Relaxed structures: LaTa on amorphous HfO2

The learned potential PET-MAD made the oxide and the electrode by melting and quenching. DFT then relaxed the atoms toward forces of 0.1 eV/Å.

A periodic stack of oxide and electrode (Hf42La22O84Ta22), relaxed in r2SCAN:
170
Lattice="10.5 0 0 0 10.5 0 0 0 25.677" pbc="T T T"
O 9.95 0.017 0.023
O 6.945 0.675 0.06
O 4.295 3.399 0.091
Hf 2.774 7.272 0.098
Hf 8.639 5.58 0.18
Hf 3.137 1.725 0.37
Hf 6.391 2.854 0.641
O 9.288 8.213 0.968
Hf 5.402 10.111 0.961
O 8.426 3.689 1.093
Hf 5.874 6.608 1.057
O 6.833 8.675 1.188
O 10.358 5.402 1.322
O 4.275 8.318 1.272
O 1.403 8.033 1.371
O 2.431 0.166 1.645
O 4.889 1.529 1.591
O 2.702 5.804 1.689
Hf 0.184 9.609 1.747
O 2.206 2.779 1.804
Hf 10.473 3.332 1.825
O 7.724 6.124 2.042
O 5.624 4.525 2.092
O 0.096 1.36 2.351
Hf 3.618 4.216 2.511
O 7.029 2.288 2.553
Hf 1.027 6.312 2.797
Hf 8.029 8.124 2.837
O 8.834 10.005 2.782
O 5.492 10.047 3.036
O 5.641 7.219 3.183
Hf 7.478 4.209 3.282
O 1.12 4.282 3.306
Hf 2.12 1.125 3.446
O 9.97 7.601 3.361
Hf 4.032 8.614 3.455
O 9.286 3.257 3.67
O 0.797 9.968 3.738
Hf 5.735 1.448 3.828
O 3.728 2.51 3.888
O 2.292 7.65 3.886
Hf 9.422 0.935 4.1
O 3.713 5.196 4.207
O 3.352 10.331 4.509
O 6.128 3.47 4.664
O 7.449 8.398 4.742
O 7.53 1.036 4.805
O 7.703 5.606 4.788
O 0.803 1.861 4.94
O 0.81 6.062 5.012
Hf 0.411 8.368 5.069
Hf 6.08 6.802 5.238
Hf 0.52 3.894 5.296
O 4.449 8.115 5.442
O 9.688 10.035 5.679
Hf 4.311 3.596 5.753
Hf 2.805 6.426 5.796
O 4.995 1.487 5.895
O 2.37 4.234 6.156
O 9.274 3.823 6.321
O 4.781 5.591 6.353
O 1.83 8.231 6.422
O 9.601 7.57 6.503
Hf 4.341 10.136 6.484
Hf 8.698 5.683 6.679
Hf 8.092 9.044 6.655
La 7.141 2.117 6.993
O 7.073 7.141 6.966
O 6.275 9.876 6.992
La 0.973 0.595 7.485
La 5.948 5.327 8.519
La 0.649 7.586 8.525
La 1.97 4.14 8.636
La 9.586 3.284 9.05
Ta 4.405 2.274 9.275
La 6.114 9.595 9.515
Ta 3.265 10.093 9.537
La 3.594 6.896 10.113
Ta 6.893 2.256 10.238
La 9.238 10.35 10.384
La 8.604 5.536 10.885
Ta 1.968 1.188 11.037
Ta 1.394 8.887 11.482
Ta 5.664 4.298 11.574
Ta 3.089 3.666 11.7
Ta 1.098 5.855 11.842
Ta 4.877 1.379 11.851
Ta 6.074 7.349 11.938
Ta 0.529 3.08 12.387
Ta 3.837 9.299 12.608
Ta 6.803 10.012 12.915
La 9.023 7.882 13.239
La 7.882 2.526 13.333
Ta 4.018 6.036 13.268
Ta 2.712 1.389 13.738
Ta 6.958 5.468 13.758
La 0.005 0.053 13.91
Ta 1.685 7.334 13.906
Ta 10.002 5.074 14.058
Ta 4.753 3.406 14.201
Ta 2.096 4.281 14.333
Ta 5.642 8.03 14.504
Ta 5.093 0.533 14.624
La 0.475 2.243 16.097
La 3.039 9.12 16.16
La 6.964 2.542 16.489
La 10.069 7.041 16.589
La 6.283 5.772 16.816
La 6.968 9.667 16.796
La 4.019 2.074 17.16
La 2.562 5.05 17.28
O 8.427 6.045 18.018
La 9.068 3.752 18.323
O 1.162 6.676 18.421
O 7.334 8.364 18.867
O 2.469 0.7 18.964
Hf 1.422 2.336 19.448
O 5.243 10.255 19.417
O 6.199 5.533 19.575
O 2.058 4.284 19.711
O 4.339 2.63 19.919
Hf 7.817 6.64 19.862
O 10.059 2.286 20.015
Hf 6.085 3.62 20.072
O 9.608 5.53 20.274
Hf 1.108 6.161 20.314
Hf 3.835 0.615 20.449
Hf 6.931 9.665 20.361
O 9.06 10.286 20.654
O 7.856 3.423 21.086
O 3.041 6.165 21.189
O 2.271 2.087 21.344
O 0.595 7.787 21.301
O 8.1 8.158 21.34
Hf 8.734 1.592 21.426
Hf 3.135 3.917 21.492
O 5.67 8.415 21.534
O 3.062 9.456 21.498
O 6.775 0.886 21.572
O 5.085 4.032 21.98
Hf 9.205 4.622 22.097
O 0.839 4.811 22.093
O 7.656 5.852 22.053
Hf 3.901 7.657 22.15
Hf 9.888 9.061 22.071
O 4.4 0.842 22.536
O 9.845 2.723 22.817
Hf 6.996 7.499 23.043
O 0.712 10.346 22.972
O 5.205 6.472 23.169
O 8.558 0.576 23.416
Hf 2.836 10.356 23.364
O 3.002 4.137 23.538
Hf 6.202 0.777 23.557
O 9.008 8.306 23.7
O 3.123 8.412 23.957
O 6.469 9.293 24.044
Hf 1.042 4.524 24.094
Hf 5.015 4.529 24.062
O 9.497 5.132 24.074
Hf 10.39 1.313 24.226
O 6.192 2.682 24.194
O 1.982 1.382 24.439
O 1.503 6.24 24.713
O 4.262 0.232 25.011
O 7.335 7.067 25.116
Hf 8.241 9.29 25.294
O 0.333 3.037 25.418
O 6.633 4.815 25.451
O 4.406 6.087 25.478

A periodic stack of oxide and electrode (Hf42La22O84Ta22), relaxed in r2SCAN:
170
Lattice="10.5 0 0 0 10.5 0 0 0 25.5947" pbc="T T T"
O 6.785 9.407 0.018
O 4.168 9.742 0.036
O 4.831 3.966 0.134
O 2.491 4.793 0.102
Hf 0.577 0.644 0.15
O 9.15 8.211 0.345
Hf 0.357 4.574 0.525
O 9.167 0.487 0.736
O 6.375 5.844 0.719
Hf 4.185 5.93 0.66
O 2.694 7.542 0.779
Hf 7.237 7.653 0.844
Hf 3.246 2.975 1.026
Hf 0.546 7.849 1.008
O 4.844 1.488 1.122
Hf 7.505 4.124 1.112
O 1.643 9.909 1.694
O 5.185 7.721 1.823
O 9.357 3.547 1.884
Hf 3.615 9.051 1.923
O 7.024 2.345 2.014
O 1.495 3.603 1.976
O 0.041 6.046 2.065
Hf 8.691 1.294 2.517
O 0.32 1.422 2.625
O 4.279 5.2 2.552
O 7.729 7.425 2.806
O 7.119 0.053 3.012
O 3.635 2.551 3.004
O 7.08 4.801 3.018
O 10.485 8.423 2.966
Hf 5.493 1.49 3.114
O 4.176 10.408 3.238
Hf 5.885 6.428 3.468
Hf 0.203 3.522 3.555
Hf 0.773 10.181 3.559
O 2.861 8.243 3.73
Hf 9.488 6.897 3.897
O 8.781 2.559 4.224
O 9.402 0.061 4.308
Hf 3.692 4.078 4.314
O 5.646 3.094 4.515
O 1.814 4.85 4.491
O 9.514 4.953 4.564
O 5.686 8.345 4.715
Hf 7.369 9.552 4.798
O 4.313 5.948 4.886
Hf 7.514 4.09 5.025
O 5.718 0.462 5.134
O 1.987 10.395 5.11
O 6.906 5.987 5.185
Hf 2.432 6.86 5.154
Hf 4.016 9.635 5.213
O 0.61 2.515 5.322
O 8.622 8.074 5.262
O 0.491 7.123 5.455
O 3.379 2.915 5.982
Hf 9.155 1.554 6.05
Hf 5.235 2.029 6.426
O 7.313 2.394 6.353
O 3.401 8.097 6.419
Hf 1.999 1.476 6.558
O 8.061 10.337 6.564
O 3.836 0.477 6.831
La 0.332 4.724 6.766
La 5.515 6.634 6.903
O 0.186 0.637 7.142
La 9.981 8.854 7.11
La 7.285 3.435 8.646
La 3.412 4.009 8.809
La 6.83 9.798 8.898
La 8.443 6.492 9.113
La 0.085 1.987 9.385
La 2.677 7.543 9.444
La 4.165 1.033 9.65
Ta 5.732 5.886 10.428
Ta 8.985 9.731 10.633
Ta 0.715 4.991 11.255
Ta 8.044 1.837 11.387
Ta 10.106 7.446 11.379
Ta 8.181 4.591 11.605
Ta 5.458 3.321 11.652
La 1.797 10.368 11.709
Ta 2.47 2.99 11.87
Ta 3.531 5.617 11.946
Ta 7.348 7.75 11.891
Ta 6.484 10.394 12.207
Ta 4.558 8.278 12.29
Ta 10.246 2.759 12.993
Ta 1.784 7.587 13.025
Ta 4.402 1.26 13.283
Ta 6.091 5.704 13.284
La 9.349 9.865 13.62
Ta 1.616 4.892 14.024
La 9.079 5.968 14.16
Ta 4.217 3.882 14.264
Ta 2.073 2.054 14.495
La 7.337 2.591 14.519
Ta 3.293 9.504 14.546
Ta 3.839 6.725 14.672
La 6.416 8.674 15.163
Ta 10.25 3.506 15.535
La 0.612 0.198 16.259
La 4.572 1.359 16.541
La 0.335 7.135 16.561
La 6.433 5.136 16.713
La 2.164 4.114 17.324
La 3.817 8.259 17.647
O 1.54 8.412 18.36
La 9.106 2.59 18.498
O 0.461 0.775 18.664
O 3.196 5.86 18.761
O 3.524 2.078 18.875
Hf 10.457 9.364 19.349
O 0.694 3.276 19.536
O 8.373 8.753 19.567
Hf 1.427 6.691 19.668
O 7.374 1.531 19.846
O 8.602 4.578 19.791
O 5.666 4.182 19.864
Hf 1.843 1.653 20.004
Hf 4.775 6.055 19.967
Hf 8.969 6.694 19.962
O 3.968 8.104 20.136
Hf 5.344 2.06 20.172
O 5.527 10.445 20.525
O 1.783 10.094 20.646
O 0.21 7.943 20.82
Hf 7.635 10.126 20.758
O 6.696 6.505 20.925
O 1.906 5.297 21.147
O 9.637 10.368 21.195
O 3.627 1.436 21.326
Hf 0.049 4.313 21.289
Hf 3.824 9.695 21.315
Hf 7.279 4.428 21.354
O 1.254 2.382 21.898
O 6.084 2.82 21.949
O 8.995 5.796 21.92
O 4.314 6.128 21.919
O 8.853 3.211 22.253
O 7.256 8.93 22.354
Hf 0.614 9.419 22.442
Hf 5.969 7.177 22.784
O 2.01 7.696 22.843
O 4.651 8.836 22.934
Hf 2.543 5.674 23.003
O 2.503 10.293 23.096
Hf 2.731 1.901 23.17
O 0.554 4.929 23.244
O 6.492 5.128 23.168
O 3.492 3.81 23.252
O 9.761 8.197 23.276
O 10.047 0.339 23.822
O 7.429 0.651 23.822
Hf 5.476 3.531 23.806
O 4.698 1.563 23.861
Hf 8.847 2.14 23.915
Hf 9.459 6.281 23.863
Hf 8.312 9.347 24.143
O 7.478 7.293 24.274
O 4.201 6.752 24.351
Hf 3.063 8.589 24.357
O 7.159 2.883 24.938
O 1.139 9.25 24.982
O 10.372 2.654 25.125
O 0.555 6.454 25.142
Hf 5.708 0.574 25.208
O 2.3 1.755 25.29
O 8.878 5.021 25.372

A periodic stack of oxide and electrode (Hf42La22O84Ta22), relaxed in r2SCAN:
170
Lattice="10.5 0 0 0 10.5 0 0 0 26.183" pbc="T T T"
Hf 8.337 9.544 0.029
Hf 5.519 6.809 0.247
O 1.72 0.284 0.426
O 4.438 0.233 0.651
O 1.796 7.929 0.664
O 9.612 7.897 0.753
O 6.717 8.544 0.793
O 7.076 0.744 0.93
O 1.49 5.238 0.979
O 6.925 5.588 1.232
O 5.332 2.865 1.325
O 4.08 5.524 1.294
O 10.392 2.237 1.45
O 4.23 8.126 1.403
O 9.328 4.697 1.687
O 2.542 2.841 1.817
O 9.192 10.097 1.795
Hf 2.647 6.818 2.103
Hf 5.64 9.777 2.14
Hf 2.227 0.749 2.392
Hf 8.446 1.396 2.442
Hf 0.77 3.973 2.352
Hf 4.233 3.844 2.618
Hf 10.014 8.358 2.691
Hf 7.719 5.157 3.08
O 0.985 9.776 3.143
O 0.824 6.887 3.201
O 3.826 10.356 3.18
O 2.556 5.012 3.302
O 6.943 0.365 3.394
O 8.035 3.18 3.4
O 8.58 6.948 3.464
O 5.71 5.001 3.713
O 5.75 8.719 3.882
O 3.191 7.449 3.968
O 1.672 1.599 4.083
O 9.422 1.258 4.198
O 3.999 3.026 4.42
O 0.461 4.102 4.463
O 9.263 9.062 4.585
Hf 3.892 9.08 4.927
Hf 1.917 6.172 4.974
Hf 0.388 0.066 5.096
Hf 7.223 9.729 5.085
Hf 9.322 3.121 5.174
O 8.34 5.055 5.179
Hf 8.925 6.969 5.537
Hf 5.002 4.529 5.551
Hf 2.26 2.756 5.657
O 2.209 9.815 5.738
O 2.912 4.715 6.05
O 0.371 6.881 6.053
O 0.384 1.939 6.209
O 6.198 3.166 6.197
O 7.356 7.98 6.168
O 5.318 9.925 6.185
O 7.561 0.729 6.346
O 3.583 1.927 6.865
O 10.294 9.904 6.92
Hf 5.688 1.394 7.017
O 5.382 5.621 7.189
La 1.315 8.448 7.705
La 5.589 7.839 7.762
La 9.246 1.209 8.068
La 7.354 4.377 8.129
La 3.71 4.499 8.947
La 2.808 1 8.989
La 0.325 4.94 9.149
Ta 6.124 2.119 9.859
La 8.233 6.947 10.706
Ta 8.657 3.387 11.009
La 4.914 9.538 10.997
Ta 1.074 2.791 11.201
Ta 5.896 4.538 11.311
La 9.252 10.451 11.33
La 1.626 7.957 11.578
Ta 3.929 2.489 11.696
Ta 3.159 5.256 12.394
Ta 1.992 0.604 12.467
Ta 6.672 1.766 12.451
Ta 0.17 5.027 12.539
Ta 5.679 6.761 13.059
Ta 9.941 2.224 13.313
Ta 7.84 4.531 13.285
Ta 6.56 9.568 13.466
Ta 4.252 0.754 13.913
Ta 3.378 8.418 13.949
Ta 2.114 3.066 13.983
Ta 5.095 3.65 14.009
La 9.029 7.605 14.303
Ta 1.51 6.095 14.616
Ta 9.898 4.354 15.115
La 7.507 1.674 15.232
Ta 4.075 5.841 15.196
La 0.833 10.265 15.225
Ta 6.82 5.448 15.489
Ta 5.657 8.238 15.462
La 3.889 0.342 17.046
La 3.022 3.725 17.044
La 2.458 7.58 17.286
La 0.122 2.53 17.422
La 7.726 9.999 17.671
La 9.246 6.457 17.798
La 6.884 3.076 17.887
La 5.513 6.852 18.186
O 0.56 7.606 19.12
Hf 0.589 9.681 19.093
O 2.617 9.87 19.253
O 9.02 3.221 19.355
O 4.525 1.112 19.622
O 2.512 3.76 19.565
O 9.115 9.85 19.796
O 7.259 0.969 19.933
O 0.607 1.257 19.885
Hf 2.57 1.821 19.988
O 7.124 6.153 19.967
O 6.466 3.629 20.18
O 4.186 6.22 20.197
O 5.968 8.537 20.201
Hf 4.265 9.681 20.434
Hf 9.178 1.518 20.494
Hf 8.31 4.633 20.731
Hf 5.79 2.039 21.077
Hf 0.106 7.065 21.082
Hf 3.11 4.799 21.203
Hf 7.615 9.473 21.193
O 0.817 9.059 21.259
Hf 5.791 6.645 21.389
O 3.96 2.817 21.61
O 8.786 7.886 21.625
O 2.827 0.618 21.709
O 5.728 0.035 21.84
O 1.581 5.912 21.773
O 8.974 2.891 21.971
O 9.55 5.469 22.168
O 3.766 8.726 22.19
O 8.526 0.421 22.302
O 1.778 3.511 22.529
O 4.607 5.291 22.53
O 7.111 5.395 22.464
O 6.599 8.102 22.803
Hf 1.906 9.622 22.774
O 6.487 2.65 22.912
Hf 2.884 2.043 23.391
Hf 0.47 4.792 23.441
Hf 8.446 6.916 23.411
Hf 5.306 9.525 23.614
Hf 8.274 1.908 23.706
O 1.183 0.871 23.758
Hf 5.859 4.46 23.871
O 3.668 0.116 24.24
O 1.71 8.732 24.543
O 6.586 0.301 24.573
O 4.407 2.913 24.635
O 9.776 3.18 24.565
O 9.018 8.42 24.629
O 1.768 5.76 24.68
O 7.053 5.999 24.935
O 9.623 5.744 24.952
O 1.902 2.977 25.124
O 4.604 5.461 25.144
O 4.701 8.236 25.059
O 9.194 0.704 25.239
O 7.173 3.203 25.315
Hf 0.369 7.394 25.337
Hf 0.45 1.61 25.62
Hf 2.908 4.573 25.807
Hf 5.616 1.675 25.954
Hf 3.129 9.287 25.98
Hf 8.312 4.745 26.088
